Relaxed structures from a DFT study of a neutral C atom on As's site in clean GaAs(111)B-2×2

They can include metastable forms and reference structures, such as a clean host or a free molecule. Learned potentials proposed many of the starting structures, and made any amorphous part.

A slab (As71CGa60H18), relaxed in r2SCAN+rVV10 with the first 45 atoms held:
150
Lattice="13.834 0 0 6.917 11.9806 0 0 0 32.5" pbc="T T F"
H 12.394 0.087 6
H 0.795 1.204 6
H 7.562 2.704 6
H 5.477 4.08 6
H 7.712 5.197 6
H 14.479 6.697 6
H 12.394 8.073 6
H 14.628 9.191 6
H 7.562 10.691 6
As 0 0 6.51
As 6.917 3.994 6.51
As 13.834 7.987 6.51
H 6.917 0 7.4
H 3.458 1.997 7.4
H 10.375 1.997 7.4
H 13.834 3.994 7.4
H 3.459 5.99 7.4
H 10.376 5.99 7.4
H 6.917 7.987 7.4
H 10.376 9.984 7.4
H 17.293 9.984 7.4
Ga 0 0 8.97
Ga 6.917 0 8.97
Ga 3.458 1.997 8.97
Ga 10.375 1.997 8.97
Ga 6.917 3.994 8.97
Ga 13.834 3.994 8.97
Ga 3.459 5.99 8.97
Ga 10.376 5.99 8.97
Ga 6.917 7.987 8.97
Ga 13.834 7.987 8.97
Ga 10.376 9.984 8.97
Ga 17.293 9.984 8.97
As 2.306 0 9.785
As 9.223 0 9.785
As 5.764 1.997 9.785
As 12.681 1.997 9.785
As 2.306 3.994 9.785
As 9.223 3.994 9.785
As 5.764 5.99 9.785
As 12.681 5.99 9.785
As 9.223 7.987 9.785
As 16.14 7.987 9.785
As 5.764 9.984 9.785
As 12.681 9.984 9.785
Ga 9.224 0.001 12.201
Ga 5.777 2.01 12.226
Ga 12.694 1.974 12.227
Ga 2.307 3.984 12.201
Ga 5.796 5.992 12.225
Ga 12.703 6.009 12.226
Ga 9.192 7.983 12.199
Ga 5.797 9.972 12.224
Ga 12.704 9.956 12.226
Ga 9.181 4.027 12.257
Ga 16.163 7.983 12.258
Ga 9.182 11.941 12.257
As 4.61 4.003 13.007
As 11.527 4.001 13.003
As 11.51 7.987 13.007
As 11.527 11.972 13.003
As 18.444 11.97 13.007
As 1.154 1.997 13.055
As 8.071 1.997 13.054
As 8.054 6.035 13.133
As 15 5.983 13.054
As 4.658 7.986 13.087
As 8.054 9.94 13.132
As 15 9.991 13.055
Ga 4.623 3.991 15.428
Ga 11.526 7.977 15.428
Ga 18.456 11.965 15.428
Ga 1.14 1.948 15.496
Ga 8.055 2.033 15.495
Ga 11.506 4.025 15.462
Ga 15.041 5.99 15.495
Ga 15.037 9.971 15.497
Ga 11.503 11.934 15.461
Ga 7.883 6.317 15.615
Ga 5 7.979 15.591
Ga 7.885 9.645 15.613
As 6.906 4.086 16.25
As 3.552 6.027 16.243
As 10.304 6.043 16.241
As 10.304 9.926 16.241
As 17.381 9.943 16.241
As 6.908 11.887 16.248
As 3.473 2.007 16.252
As 10.39 1.983 16.25
As 13.832 3.994 16.32
C 6.915 7.987 16.304
As 13.816 7.985 16.261
As 13.829 11.978 16.32
Ga 6.918 7.981 18.35
Ga 10.408 1.949 18.684
Ga 3.491 2.027 18.686
Ga 6.848 3.996 18.673
Ga 3.514 5.924 18.669
Ga 10.41 6.049 18.666
Ga 13.791 7.978 18.692
Ga 10.412 9.907 18.667
Ga 17.345 10.03 18.667
Ga 20.685 11.961 18.672
Ga 13.836 3.986 18.781
Ga 13.836 11.972 18.781
As 9.221 3.999 19.269
As 16.154 7.981 19.27
As 9.222 11.966 19.27
As 5.8 6.043 19.516
As 9.161 7.983 19.506
As 5.798 9.926 19.518
As 5.763 2.005 19.605
As 12.68 1.981 19.602
As 2.32 3.99 19.594
As 12.675 5.996 19.605
As 12.678 9.971 19.604
As 16.155 11.976 19.593
Ga 2.314 -0.001 21.632
Ga 9.23 3.984 21.631
Ga 16.139 7.981 21.632
Ga 5.694 5.852 22.003
Ga 9.379 7.979 21.996
Ga 19.526 10.109 22.005
Ga 12.599 1.825 22.08
Ga 5.681 2.155 22.082
Ga 2.497 3.993 22.075
Ga 12.587 6.142 22.082
Ga 12.587 9.819 22.081
Ga 16.331 11.967 22.073
As 4.528 -0.001 22.65
As 1.206 1.917 22.647
As 8.123 2.065 22.646
As 11.444 3.982 22.649
As 8.118 5.91 22.617
As 15.031 6.063 22.647
As 18.363 7.982 22.619
As 15.031 9.899 22.647
As 8.117 10.052 22.616
As 4.635 4.028 23.21
As 11.484 7.983 23.21
As 18.469 11.938 23.211
As 8.5 5.248 24.943
As 17.599 7.981 24.945
As 8.498 10.713 24.942
As 1.582 1.216 24.963
As 8.499 2.764 24.962
As 10.65 4.005 24.964
As 15.448 6.74 24.963
As 15.449 9.223 24.963
As 10.649 11.956 24.965
